Relaxed structures: Cmmm Ta5B6(111) on Pm-3m YPt3(100)

2 cells of Ta5B6(111) on 6 of YPt3(100), with [10-1] along [012]; the film is strained by +0.8% and −3.6% in the plane and +0.8% along its normal. The learned potential PET-MAD placed the film on the substrate, for up to three pairs of terminations. DFT then relaxed up to 6 Å on each side of the interface, with the rest of the substrate held and the rest of the film rigid, and the same atoms of each slab alone.

The interface (72 B, 54 Pt, 60 Ta and 18 Y atoms), relaxed in r2SCAN+rVV10:
204
Lattice="4.0882 8.1764 0 -8.1764 8.1764 0 0 0 38.4" pbc="T T F"
Y -0.002 0.001 6.667
Y -4.09 4.089 6.667
Y -0.001 4.089 6.667
Y -4.09 8.177 6.667
Y -0.002 8.177 6.667
Y -4.09 12.265 6.667
Pt -2.047 6.133 6.975
Pt 2.041 6.133 6.975
Pt -6.135 10.222 6.975
Pt -2.047 10.222 6.975
Pt 2.041 10.222 6.975
Pt -2.047 14.31 6.975
Pt 0 2.045 8.86
Pt -2.045 4.091 8.858
Pt 2.043 4.091 8.858
Pt -4.088 6.134 8.86
Pt 0 6.134 8.86
Pt -6.133 8.179 8.858
Pt -2.045 8.179 8.858
Pt 2.043 8.179 8.858
Pt -4.088 10.222 8.86
Pt 0 10.222 8.86
Pt -2.045 12.267 8.858
Pt -4.088 14.31 8.86
Y 0 0 10.919
Pt -2.043 2.046 10.942
Y -4.088 4.088 10.919
Y 0 4.088 10.919
Pt -6.132 6.135 10.942
Pt -2.043 6.135 10.942
Pt 2.045 6.135 10.942
Y -4.088 8.177 10.919
Y 0 8.177 10.919
Pt -6.132 10.223 10.942
Pt -2.044 10.223 10.942
Y -4.088 12.265 10.919
Pt -2.043 8.105 12.886
Pt 2.08 8.187 12.947
Pt 0.119 10.233 12.923
Pt -0.007 2.108 13.03
Pt -0.017 6.02 12.997
Pt -4.122 6.122 12.973
Pt -6.151 8.213 12.953
Pt -4.162 10.329 12.962
Pt -2.08 12.343 12.979
Pt -4.103 14.289 12.973
Pt -2.008 4.072 13.073
Pt 2.003 4.092 13.092
Pt -1.986 10.213 14.581
Pt -2.143 6.136 14.949
Pt 2.037 6.151 14.938
Y -0.012 8.071 14.884
Y -4.058 8.357 14.942
Pt -6.171 6.172 14.966
Y 4.077 8.16 15.013
Pt -6.231 10.258 15.041
Pt -1.962 2.078 15.097
Y -0.031 12.204 15.088
Y -4.126 12.339 15.243
Y 0.006 4.193 15.487
Pt -4.214 6.265 16.798
Pt -0.002 9.967 16.862
Pt 2.026 8.119 16.96
Pt -6.026 8.292 17.011
Pt -2.672 10.542 16.976
Pt -1.886 7.78 17.099
Pt -0.036 1.805 17.455
Pt -2.256 3.606 17.528
Pt 2.075 5.472 17.503
Pt -3.513 14.379 17.453
Pt -5.444 10.843 17.573
Pt -0.542 5.652 18.374
B -5.51 6.836 18.677
Ta -1.82 12.649 18.744
Ta -3.863 8.656 18.782
B -3.509 10.994 18.832
Ta -3.279 5.71 19.05
Ta -1.275 9.813 19.08
B 0.329 11.531 19.092
B -1.683 7.511 19.191
Ta 3.042 7.582 19.369
B -0.614 1.76 19.496
Ta 0.998 3.507 19.462
B 1.418 5.886 19.506
Ta -6.624 8.858 19.638
Ta -4.578 12.899 19.665
B -2.943 14.617 19.685
B -4.975 10.528 19.791
B 0.579 10.192 20.286
Ta -1.742 3.682 20.445
B -1.484 6.132 20.386
B 2.085 9.406 20.421
B 0.048 5.322 20.537
Ta 0.328 7.806 20.459
Ta -5.059 6.761 21.009
B -4.655 9.11 20.988
B -2.597 13.206 20.952
Ta -3.01 10.851 21.079
Ta -2.502 8.005 21.279
Ta -0.446 12.089 21.263
B -2.917 5.649 21.371
B -0.849 9.749 21.384
B 0.316 3.972 21.724
B 2.377 8.078 21.699
Ta -0.112 1.625 21.787
Ta 1.943 5.717 21.773
Ta -5.737 11.043 21.937
Ta -3.681 15.125 21.911
B -6.147 8.681 21.996
B -4.098 12.777 22.002
B -2.652 4.285 22.574
B -0.606 8.378 22.579
Ta -0.859 5.931 22.674
B 0.944 7.592 22.743
Ta 1.189 10.016 22.663
B -1.105 3.498 22.755
B -5.81 7.276 23.263
Ta -4.178 9.008 23.343
B -3.763 11.371 23.28
Ta -2.127 13.104 23.332
Ta -3.661 6.159 23.547
B -2.022 7.89 23.614
Ta -1.609 10.247 23.555
B 0.02 11.982 23.61
B -0.854 2.144 23.988
B 1.189 6.234 23.978
Ta 0.768 3.872 24.067
Ta 2.813 7.963 24.061
Ta -6.889 9.199 24.236
Ta -4.845 13.287 24.236
B -5.254 10.924 24.304
B -3.209 15.012 24.304
B -1.766 6.531 24.843
B 0.279 10.62 24.843
Ta -2.022 4.101 24.933
Ta 0.022 8.19 24.933
B -0.233 5.758 25.019
B 1.812 9.846 25.019
Ta -5.33 7.18 25.627
B -4.92 9.544 25.558
Ta -3.285 11.269 25.627
B -2.876 13.632 25.558
Ta -2.77 8.395 25.807
Ta -0.726 12.483 25.807
B -3.188 6.038 25.879
B -1.144 10.126 25.879
Ta -0.4 2.042 26.331
B 0.019 4.401 26.259
Ta 1.644 6.13 26.331
B 2.063 8.489 26.259
Ta -6.016 11.434 26.512
Ta -3.972 15.523 26.512
B -6.423 9.079 26.564
B -4.379 13.168 26.564
B -2.933 4.69 27.106
B -0.889 8.779 27.106
Ta -1.145 6.344 27.198
Ta 0.899 10.432 27.198
B -1.401 3.907 27.28
B 0.643 7.995 27.28
B -6.094 7.675 27.826
B -4.05 11.764 27.826
Ta -4.464 9.408 27.899
Ta -2.42 13.496 27.899
Ta -3.943 6.552 28.083
Ta -1.899 10.64 28.083
B -2.314 8.285 28.155
B -0.27 12.373 28.155
B -1.152 2.542 28.529
B 0.892 6.63 28.529
Ta 0.481 4.266 28.611
Ta 2.525 8.354 28.611
Ta -7.184 9.582 28.74
Ta -5.14 13.67 28.74
B -5.554 11.315 28.837
B -3.51 15.403 28.837
Ta -2.307 4.498 29.423
B -2.073 6.92 29.373
Ta -0.262 8.586 29.423
B -0.029 11.008 29.373
B -0.532 6.129 29.542
B 1.512 10.217 29.542
Ta -5.653 7.559 30.125
Ta -3.609 11.647 30.125
B -5.206 9.884 30.243
B -3.162 13.972 30.243
Ta -3.065 8.785 30.311
Ta -1.021 12.873 30.311
B -3.559 6.468 30.585
B -1.514 10.556 30.585
Ta -0.682 2.401 30.815
Ta 1.362 6.489 30.815
B -0.224 4.753 30.961
B 1.82 8.841 30.961
B -6.768 9.489 31.042
Ta -6.273 11.807 31.003
B -4.724 13.578 31.042
Ta -4.229 15.896 31.003
B -3.198 5.048 31.578
Ta -1.423 6.735 31.581
B -1.153 9.137 31.578
Ta 0.621 10.823 31.581
B -1.718 4.291 31.749
B 0.326 8.379 31.749

The strained slab of Cmmm Ta5B6(111) alone (72 B and 60 Ta atoms), relaxed in r2SCAN+rVV10:
132
Lattice="4.0882 8.1764 0 -8.1764 8.1764 0 0 0 26.88" pbc="T T F"
B -5.449 6.884 6.941
B -3.405 10.972 6.941
Ta -3.886 8.634 7.038
Ta -1.842 12.722 7.038
Ta -3.382 5.763 7.21
B -1.808 7.543 7.246
Ta -1.338 9.851 7.21
B 0.237 11.631 7.246
B -0.514 1.725 7.635
B 1.53 5.814 7.635
Ta 1.026 3.464 7.7
Ta 3.07 7.552 7.7
B -5 10.594 7.705
B -2.956 14.682 7.705
Ta -6.591 8.819 7.898
Ta -4.547 12.907 7.898
B -1.463 6.138 8.311
B 0.582 10.226 8.31
B 0.052 5.351 8.466
B 2.096 9.439 8.466
Ta -1.741 3.694 8.556
Ta 0.303 7.782 8.556
Ta -5.052 6.763 9.249
B -4.634 9.113 9.188
Ta -3.008 10.851 9.249
B -2.59 13.201 9.188
Ta -2.496 8.012 9.441
Ta -0.452 12.1 9.441
B -2.899 5.66 9.479
B -0.854 9.749 9.479
B 0.311 3.99 9.849
B 2.355 8.078 9.849
Ta -0.111 1.62 9.951
Ta 1.933 5.708 9.951
Ta -5.728 11.036 10.098
Ta -3.684 15.124 10.098
B -6.135 8.686 10.188
B -4.091 12.774 10.188
B -2.644 4.289 10.707
B -0.6 8.377 10.707
Ta -0.858 5.927 10.793
Ta 1.186 10.015 10.793
B -1.111 3.5 10.879
B 0.933 7.589 10.879
B -5.807 7.272 11.446
B -3.763 11.36 11.446
Ta -4.164 8.998 11.514
Ta -2.12 13.086 11.514
Ta -3.643 6.152 11.701
Ta -1.599 10.241 11.701
B -2.013 7.886 11.764
B 0.031 11.974 11.764
B -0.861 2.145 12.136
B 1.183 6.234 12.136
Ta 0.762 3.869 12.211
Ta 2.806 7.957 12.211
Ta -6.888 9.196 12.391
Ta -4.844 13.284 12.391
B -5.253 10.92 12.46
B -3.209 15.008 12.46
B -1.765 6.528 12.999
B 0.279 10.616 12.999
Ta -2.021 4.098 13.088
Ta 0.023 8.186 13.088
B -0.232 5.754 13.175
B 1.812 9.843 13.175
B -4.919 9.54 13.713
B -2.875 13.629 13.713
Ta -5.329 7.177 13.783
Ta -3.285 11.265 13.783
B -3.188 6.034 14.034
Ta -2.769 8.392 13.963
B -1.144 10.123 14.034
Ta -0.725 12.48 13.963
B 0.02 4.397 14.415
B 2.064 8.486 14.415
Ta -0.399 2.039 14.487
Ta 1.645 6.127 14.487
B -6.422 9.076 14.72
Ta -6.016 11.431 14.667
B -4.378 13.164 14.72
Ta -3.971 15.519 14.667
B -2.933 4.687 15.262
B -0.889 8.775 15.262
B -1.4 3.904 15.436
Ta -1.144 6.341 15.354
B 0.644 7.992 15.436
Ta 0.9 10.429 15.354
B -6.094 7.672 15.982
B -4.05 11.76 15.982
Ta -4.464 9.405 16.054
Ta -2.42 13.493 16.054
Ta -3.943 6.549 16.239
Ta -1.899 10.637 16.239
B -2.313 8.281 16.311
B -0.269 12.37 16.311
B -1.151 2.538 16.685
B 0.893 6.627 16.685
Ta 0.481 4.262 16.767
Ta 2.525 8.35 16.767
Ta -7.183 9.579 16.896
Ta -5.139 13.667 16.896
B -5.553 11.312 16.992
B -3.509 15.4 16.992
B -2.073 6.916 17.529
B -0.029 11.004 17.529
Ta -2.306 4.494 17.578
Ta -0.262 8.583 17.578
B -0.532 6.126 17.697
B 1.512 10.214 17.697
Ta -5.652 7.556 18.281
Ta -3.608 11.644 18.281
B -5.205 9.881 18.399
B -3.161 13.969 18.399
Ta -3.064 8.782 18.467
Ta -1.02 12.87 18.467
B -3.558 6.464 18.74
B -1.514 10.553 18.74
Ta -0.681 2.397 18.97
Ta 1.363 6.486 18.97
B -0.224 4.75 19.117
B 1.821 8.838 19.117
B -6.768 9.486 19.198
Ta -6.273 11.804 19.158
B -4.723 13.574 19.198
Ta -4.229 15.892 19.158
B -3.197 5.045 19.734
Ta -1.423 6.731 19.737
B -1.153 9.133 19.734
Ta 0.622 10.819 19.737
B -1.718 4.288 19.904
B 0.327 8.376 19.904

The interface (72 B, 54 Pt, 60 Ta and 18 Y atoms), relaxed in r2SCAN+rVV10:
204
Lattice="4.0882 8.1764 0 -8.1764 8.1764 0 0 0 38.4" pbc="T T F"
Y -0.002 0.001 6.668
Y -4.09 4.089 6.668
Y -0.001 4.089 6.668
Y -4.09 8.177 6.668
Y -0.002 8.177 6.668
Y -4.09 12.265 6.668
Pt -2.047 6.133 6.976
Pt 2.041 6.133 6.976
Pt -6.135 10.222 6.976
Pt -2.047 10.222 6.976
Pt 2.041 10.222 6.976
Pt -2.047 14.31 6.976
Pt 0 2.045 8.861
Pt -2.045 4.091 8.859
Pt 2.043 4.091 8.859
Pt -4.088 6.134 8.861
Pt 0 6.134 8.861
Pt -6.133 8.179 8.859
Pt -2.045 8.179 8.859
Pt 2.043 8.179 8.859
Pt -4.088 10.222 8.861
Pt 0 10.222 8.861
Pt -2.045 12.267 8.859
Pt -4.088 14.31 8.861
Y 0 0 10.92
Pt -2.043 2.046 10.944
Y -4.088 4.088 10.92
Y 0 4.088 10.92
Pt -6.132 6.135 10.944
Pt -2.043 6.135 10.944
Pt 2.045 6.135 10.944
Y -4.088 8.177 10.92
Y 0 8.177 10.92
Pt -6.132 10.223 10.944
Pt -2.044 10.223 10.944
Y -4.088 12.265 10.92
Pt -0.018 2.046 12.899
Pt 1.925 8.153 12.942
Pt -4.112 14.258 12.898
Pt -2.078 4.107 12.983
Pt -3.948 6.153 13.033
Pt -0.08 6.175 12.993
Pt -6.084 8.232 12.953
Pt -4.029 10.193 13.014
Pt -6.122 12.221 12.954
Pt -1.948 12.223 12.972
Pt -2.013 8.213 13.108
Pt 0.018 10.235 13.055
Pt -6.065 6.135 14.665
Pt 1.987 6.047 14.849
Y 3.95 8.131 14.818
Pt -1.992 2.028 14.906
Y -0.055 4.075 14.942
Pt -6.122 10.204 14.936
Pt -1.929 10.331 15.039
Y -4.014 12.262 15.022
Pt -1.985 6.217 15.242
Y -4.091 8.197 15.221
Y -3.832 4.1 15.336
Y 0.033 8.195 15.317
Pt -6.623 7.612 16.818
Pt 0.192 1.973 16.878
Pt -5.993 12.239 16.891
Pt -1.952 12.998 16.922
Pt -0.141 5.531 17.311
Pt 2.457 6.905 17.258
Pt -2.316 9.041 17.294
Pt 1.788 9.536 17.428
Pt -2.743 6.462 17.945
Pt -0.508 10.929 18.08
Pt -1.974 3.855 18.345
Pt -0.076 7.905 18.453
Ta -5.839 9.707 18.59
Ta -3.835 13.758 18.639
B -7.447 7.959 18.708
Ta -3.226 10.979 18.825
B -5.346 11.969 18.786
Ta -5.277 6.815 18.86
B -3.723 8.549 18.866
B -1.629 12.664 18.998
B 1.852 8.25 19.334
B -0.139 4.157 19.413
Ta -0.423 1.735 19.52
B 3.357 7.45 19.543
B 1.338 3.342 19.634
Ta 1.584 5.763 19.565
B -3.321 7.156 20.114
Ta -3.737 4.797 20.179
Ta -1.726 8.928 20.217
B -1.323 11.262 20.183
Ta 0.868 10.125 20.332
Ta -1.183 6.021 20.363
B -1.563 3.677 20.514
B 0.456 7.768 20.547
B -4.546 14.269 20.841
Ta -6.98 7.807 20.92
B -6.564 10.166 20.852
Ta -4.94 11.892 20.968
Ta -4.432 9.054 21.072
Ta -2.401 13.154 21.1
B -4.83 6.7 21.158
B -2.815 10.801 21.169
B -1.362 2.297 21.686
B 0.675 6.392 21.692
Ta 0.425 3.942 21.811
Ta 2.47 8.045 21.765
B 0.185 1.508 21.866
B 2.219 5.603 21.87
B -4.499 5.298 22.401
B -2.467 9.39 22.413
Ta -2.872 7.03 22.469
Ta -0.83 11.116 22.468
Ta -2.357 4.172 22.66
B -0.737 5.915 22.717
Ta -0.316 8.273 22.666
B 1.312 10.003 22.715
B -7.74 8.337 23.126
B -5.701 12.43 23.137
Ta -6.116 10.069 23.203
Ta -4.075 14.162 23.195
Ta -5.592 7.214 23.373
B -3.964 8.951 23.431
Ta -3.554 11.309 23.384
B -1.913 13.04 23.433
B -0.479 4.555 23.969
B 1.57 8.642 23.964
Ta -0.729 2.113 24.067
Ta 1.311 6.202 24.063
B 1.065 3.776 24.152
B 3.109 7.864 24.152
B -3.622 7.562 24.691
B -1.578 11.65 24.691
Ta -4.032 5.198 24.76
Ta -1.988 9.287 24.76
Ta -1.472 6.413 24.941
Ta 0.572 10.501 24.941
B -1.891 4.056 25.012
B 0.153 8.144 25.012
B -6.86 10.595 25.392
B -4.816 14.684 25.392
Ta -7.279 8.237 25.464
Ta -5.235 12.325 25.464
Ta -4.719 9.452 25.645
Ta -2.675 13.541 25.645
B -5.128 7.089 25.713
B -3.083 11.177 25.713
B -1.64 2.696 26.252
Ta 0.148 4.354 26.342
B 0.404 6.784 26.252
Ta 2.192 8.443 26.342
B -0.106 1.923 26.428
B 1.938 6.011 26.428
B -4.795 5.7 26.95
Ta -3.159 7.43 27.019
B -2.751 9.788 26.95
Ta -1.115 11.518 27.019
Ta -2.636 4.577 27.202
Ta -0.591 8.665 27.202
B -1.009 6.306 27.276
B 1.035 10.394 27.276
B 0.141 0.557 27.669
B 2.186 4.645 27.669
Ta -6.408 10.459 27.744
Ta -4.364 14.547 27.744
Ta -5.887 7.599 27.917
Ta -3.843 11.687 27.917
B -4.257 9.332 27.982
B -2.213 13.42 27.982
B -0.757 4.94 28.519
B 1.287 9.028 28.519
Ta -1.015 2.519 28.6
Ta 1.029 6.607 28.6
B 0.772 4.139 28.689
B 2.816 8.227 28.689
B -3.921 7.925 29.221
B -1.877 12.014 29.221
Ta -4.321 5.565 29.264
Ta -2.277 9.653 29.264
B -2.194 4.449 29.538
Ta -1.77 6.818 29.451
B -0.149 8.538 29.538
Ta 0.274 10.907 29.451
Ta -7.578 8.605 29.963
Ta -5.534 12.693 29.963
B 1.064 2.773 30.109
B 3.108 6.861 30.109
Ta -4.996 9.816 30.152
Ta -2.952 13.904 30.152
B -5.484 7.483 30.379
B -3.439 11.571 30.379
Ta -0.162 4.765 30.777
Ta 1.882 8.853 30.777
B -0.399 2.258 30.896
B 1.645 6.346 30.896
B -1.878 3.059 31.032
B 0.166 7.147 31.032
B -5.035 6.041 31.432
B -2.99 10.129 31.432
Ta -3.475 7.798 31.507
Ta -1.431 11.887 31.507
Ta -2.943 4.964 31.679
Ta -0.899 9.052 31.679
B -1.371 6.716 31.762
B 0.673 10.804 31.762

The strained slab of Cmmm Ta5B6(111) alone (72 B and 60 Ta atoms), relaxed in r2SCAN+rVV10:
132
Lattice="4.0882 8.1764 0 -8.1764 8.1764 0 0 0 26.88" pbc="T T F"
B -7.377 7.886 6.823
B -5.333 11.974 6.823
Ta -5.823 9.653 6.979
Ta -3.779 13.742 6.979
Ta -5.297 6.813 7.122
Ta -3.253 10.902 7.122
B -3.722 8.594 7.172
B -1.678 12.682 7.172
B 1.273 3.403 7.494
B 3.317 7.492 7.492
B -0.189 4.19 7.723
B 1.855 8.278 7.723
Ta -0.41 1.695 7.856
Ta 1.634 5.783 7.856
B -3.273 7.141 8.225
B -1.229 11.229 8.225
B -1.663 3.686 8.462
Ta -3.768 4.803 8.477
B 0.381 7.774 8.462
Ta -1.724 8.892 8.477
Ta -1.175 6.012 8.657
Ta 0.869 10.1 8.657
B -6.575 10.152 9.11
B -4.53 14.24 9.11
Ta -7.006 7.792 9.169
Ta -4.962 11.88 9.169
B -4.856 6.689 9.407
Ta -4.447 9.038 9.358
B -2.812 10.777 9.407
Ta -2.402 13.126 9.358
B -1.362 2.297 9.933
B 0.682 6.385 9.933
Ta 0.42 3.923 10.044
Ta 2.464 8.011 10.044
B 0.172 1.504 10.104
B 2.216 5.592 10.105
B -4.51 5.293 10.644
B -2.466 9.381 10.644
Ta -2.881 7.011 10.706
Ta -0.836 11.099 10.706
Ta -2.346 4.162 10.892
Ta -0.302 8.25 10.892
B -0.722 5.901 10.959
B 1.323 9.989 10.959
B -7.749 8.308 11.368
Ta -6.127 10.041 11.441
B -5.705 12.396 11.368
Ta -4.083 14.129 11.441
Ta -5.609 7.19 11.614
Ta -3.564 11.278 11.614
B -3.966 8.924 11.681
B -1.921 13.012 11.681
B -0.477 4.531 12.215
B 1.567 8.62 12.215
Ta -0.733 2.091 12.308
Ta 1.312 6.18 12.308
B 1.062 3.752 12.391
B 3.107 7.841 12.391
B -3.625 7.538 12.93
B -1.581 11.627 12.93
Ta -4.035 5.175 12.999
Ta -1.991 9.263 12.999
Ta -1.475 6.39 13.179
Ta 0.569 10.478 13.179
B -1.894 4.032 13.251
B 0.151 8.121 13.251
B -6.862 10.572 13.631
B -4.818 14.66 13.631
Ta -7.282 8.213 13.703
Ta -5.237 12.302 13.703
Ta -4.721 9.429 13.883
Ta -2.677 13.517 13.883
B -5.13 7.065 13.952
B -3.086 11.153 13.952
B -1.642 2.673 14.491
B 0.402 6.761 14.491
Ta 0.146 4.331 14.58
Ta 2.19 8.419 14.58
B -0.109 1.899 14.667
B 1.935 5.988 14.667
B -4.797 5.676 15.189
B -2.753 9.764 15.189
Ta -3.161 7.407 15.258
Ta -1.117 11.495 15.258
Ta -2.638 4.553 15.44
Ta -0.594 8.642 15.44
B -1.011 6.283 15.515
B 1.033 10.371 15.515
B 0.139 0.534 15.907
B 2.183 4.622 15.907
Ta -6.411 10.435 15.982
Ta -4.367 14.524 15.982
Ta -5.889 7.576 16.155
B -4.259 9.308 16.221
Ta -3.845 11.664 16.155
B -2.215 13.396 16.221
Ta -1.018 2.495 16.839
B -0.759 4.917 16.758
Ta 1.026 6.584 16.839
B 1.285 9.005 16.758
B 0.769 4.116 16.927
B 2.814 8.204 16.927
Ta -4.323 5.541 17.503
B -3.924 7.902 17.459
Ta -2.279 9.63 17.503
B -1.879 11.99 17.459
Ta -1.773 6.795 17.689
Ta 0.271 10.883 17.689
B -2.196 4.426 17.776
B -0.152 8.514 17.776
Ta -7.58 8.581 18.201
Ta -5.536 12.669 18.201
B 1.061 2.749 18.347
B 3.105 6.837 18.347
Ta -4.998 9.793 18.391
Ta -2.954 13.881 18.391
B -5.486 7.459 18.617
B -3.442 11.548 18.617
Ta -0.165 4.742 19.015
Ta 1.879 8.83 19.015
B -0.402 2.234 19.134
B 1.643 6.322 19.134
B -1.88 3.036 19.27
B 0.164 7.124 19.27
B -5.037 6.018 19.671
Ta -3.478 7.775 19.746
B -2.993 10.106 19.671
Ta -1.433 11.863 19.746
Ta -2.946 4.94 19.918
Ta -0.902 9.029 19.918
B -1.374 6.693 20
B 0.67 10.781 20

The interface (72 B, 54 Pt, 60 Ta and 18 Y atoms), relaxed in r2SCAN+rVV10:
204
Lattice="4.0882 8.1764 0 -8.1764 8.1764 0 0 0 38.4" pbc="T T F"
Y -0.002 0.001 6.819
Y -4.09 4.089 6.819
Y -0.001 4.089 6.819
Y -4.09 8.177 6.819
Y -0.002 8.177 6.819
Y -4.09 12.265 6.819
Pt -2.047 6.133 7.126
Pt 2.041 6.133 7.126
Pt -6.135 10.222 7.126
Pt -2.047 10.222 7.126
Pt 2.041 10.222 7.126
Pt -2.047 14.31 7.126
Pt 0 2.045 9.011
Pt -2.045 4.091 9.009
Pt 2.043 4.091 9.009
Pt -4.088 6.134 9.011
Pt 0 6.134 9.011
Pt -6.133 8.179 9.009
Pt -2.045 8.179 9.009
Pt 2.043 8.179 9.009
Pt -4.088 10.222 9.011
Pt 0 10.222 9.011
Pt -2.045 12.267 9.009
Pt -4.088 14.31 9.011
Y 0 0 11.07
Pt -2.043 2.046 11.094
Y -4.088 4.088 11.07
Y 0 4.088 11.07
Pt -6.132 6.135 11.094
Pt -2.043 6.135 11.094
Pt 2.045 6.135 11.094
Y -4.088 8.177 11.07
Y 0 8.177 11.07
Pt -6.132 10.223 11.094
Pt -2.044 10.223 11.094
Y -4.088 12.265 11.07
Pt -2.023 4.033 13.084
Pt 0.045 6.049 13.053
Pt -4.168 6.205 13.127
Pt -2.152 8.236 13.078
Pt -4.1 10.229 13.148
Pt -0.002 10.248 13.054
Pt -6.096 12.246 13.141
Pt -2.042 12.286 13.136
Pt 0.013 1.964 13.164
Pt 2.154 8.14 13.164
Pt -6.142 8.19 13.218
Pt -4.042 14.339 13.205
Pt -2.072 6.169 14.834
Y -0.023 8.144 14.903
Y -4.032 4.099 15.108
Pt 2.03 6.055 15.125
Pt 2.038 10.151 15.122
Pt -2.055 10.257 15.123
Y -0.053 3.961 15.174
Pt -6.116 10.309 15.152
Y -3.962 12.295 15.226
Pt -6.061 6.117 15.306
Y -4.248 8.296 15.43
Y -7.944 8.169 15.513
Pt 1.952 8.068 16.91
Pt -1.933 8.28 16.942
Pt -0.497 5.974 17.011
Pt -0.079 10.141 17.039
Pt -5.969 12.205 17.107
Pt -3.271 6.114 17.218
Pt -1.734 12.482 17.39
Pt -2.167 3.627 17.464
Pt -6.305 9.632 17.847
Pt -3.636 10.66 18.049
Pt -4.096 14.006 17.959
Pt -5.648 6.974 18.084
B -0.408 4.219 18.559
Ta -0.771 1.727 18.73
B 1.02 3.357 18.764
Ta 1.371 5.966 18.801
B 3.094 7.568 18.816
B 1.519 8.321 18.857
B -3.656 7.184 19.269
B -1.591 11.289 19.262
Ta -4.051 4.854 19.392
Ta -1.976 8.964 19.371
Ta -1.492 6.107 19.537
Ta 0.563 10.195 19.624
B -1.878 3.74 19.665
B 0.123 7.82 19.68
Ta -7.27 7.894 20.048
B -6.86 10.252 19.986
Ta -5.217 11.985 19.996
B -4.797 14.364 20.059
Ta -4.71 9.102 20.174
Ta -2.651 13.235 20.222
B -5.106 6.757 20.32
B -3.088 10.871 20.269
B -1.623 2.378 20.865
Ta 0.158 4.021 20.942
B 0.398 6.454 20.886
B -0.096 1.571 21.022
B 1.951 5.662 21.042
Ta 2.204 8.095 21.027
B -2.769 9.446 21.549
B -4.801 5.354 21.575
Ta -3.169 7.091 21.616
Ta -1.137 11.178 21.613
Ta -2.637 4.239 21.826
Ta -0.606 8.325 21.845
B -1.015 5.975 21.888
B 1.034 10.061 21.913
B -5.958 12.478 22.242
B -8.007 8.401 22.268
Ta -6.392 10.136 22.321
Ta -4.347 14.211 22.348
Ta -5.88 7.27 22.497
Ta -3.835 11.361 22.502
B -4.252 9.013 22.557
B -2.208 13.095 22.568
B -0.753 4.608 23.128
B 1.285 8.704 23.147
Ta -1.009 2.171 23.234
Ta 1.033 6.253 23.239
B 0.787 3.825 23.297
B 2.833 7.914 23.317
B -3.915 7.606 23.831
B -1.87 11.691 23.834
Ta -4.321 5.24 23.907
Ta -2.281 9.331 23.904
Ta -1.759 6.474 24.094
Ta 0.282 10.569 24.104
B -2.17 4.121 24.162
B -0.126 8.21 24.162
B 1.038 2.484 24.542
B 3.082 6.573 24.542
Ta -7.558 8.302 24.614
Ta -5.513 12.39 24.614
Ta -4.997 9.518 24.794
Ta -2.953 13.606 24.794
B -5.406 7.154 24.863
B -3.362 11.242 24.863
B -1.918 2.762 25.402
B 0.126 6.85 25.402
Ta -0.13 4.42 25.491
Ta 1.914 8.508 25.491
B -0.385 1.988 25.578
B 1.659 6.076 25.578
B -5.072 5.774 26.116
B -3.028 9.862 26.116
Ta -3.438 7.499 26.186
Ta -1.394 11.587 26.186
Ta -2.922 4.625 26.366
B -1.297 6.356 26.438
Ta -0.878 8.713 26.366
B 0.747 10.445 26.438
B -0.14 0.631 26.806
B 1.904 4.719 26.806
Ta -6.687 10.539 26.879
Ta -4.643 14.627 26.879
Ta -6.164 7.68 27.053
B -4.528 9.409 27.124
Ta -4.12 11.769 27.053
B -2.484 13.498 27.124
B -1.044 5.006 27.677
B 1 9.094 27.677
Ta -1.301 2.575 27.779
B 0.484 4.223 27.847
Ta 0.743 6.663 27.779
B 2.528 8.311 27.847
B -4.201 8.002 28.382
B -2.157 12.09 28.382
Ta -4.609 5.642 28.462
Ta -2.565 9.73 28.462
Ta -2.055 6.87 28.602
Ta -0.011 10.958 28.602
B -2.469 4.502 28.715
B -0.425 8.59 28.715
B 0.724 2.85 29.088
B 2.768 6.938 29.088
Ta -7.847 8.665 29.123
Ta -5.803 12.753 29.123
Ta -5.3 9.917 29.3
Ta -3.256 14.005 29.3
B -5.708 7.559 29.386
B -3.664 11.647 29.386
Ta -0.424 4.814 29.998
Ta 1.621 8.902 29.998
B -2.225 3.161 30.082
B -0.181 7.25 30.082
B -0.702 2.368 30.242
B 1.342 6.456 30.242
Ta -3.745 7.871 30.672
Ta -1.701 11.959 30.672
B -5.356 6.121 30.79
B -3.312 10.209 30.79
Ta -3.202 5.048 30.858
B -1.653 6.788 30.919
Ta -1.157 9.136 30.858
B 0.391 10.876 30.919
B -0.364 0.97 31.305
B 1.68 5.059 31.305
Ta 1.213 2.739 31.362
Ta 3.257 6.827 31.362
Ta -6.451 8.047 31.541
Ta -4.406 12.135 31.541
B -4.885 9.818 31.602
B -2.84 13.906 31.602
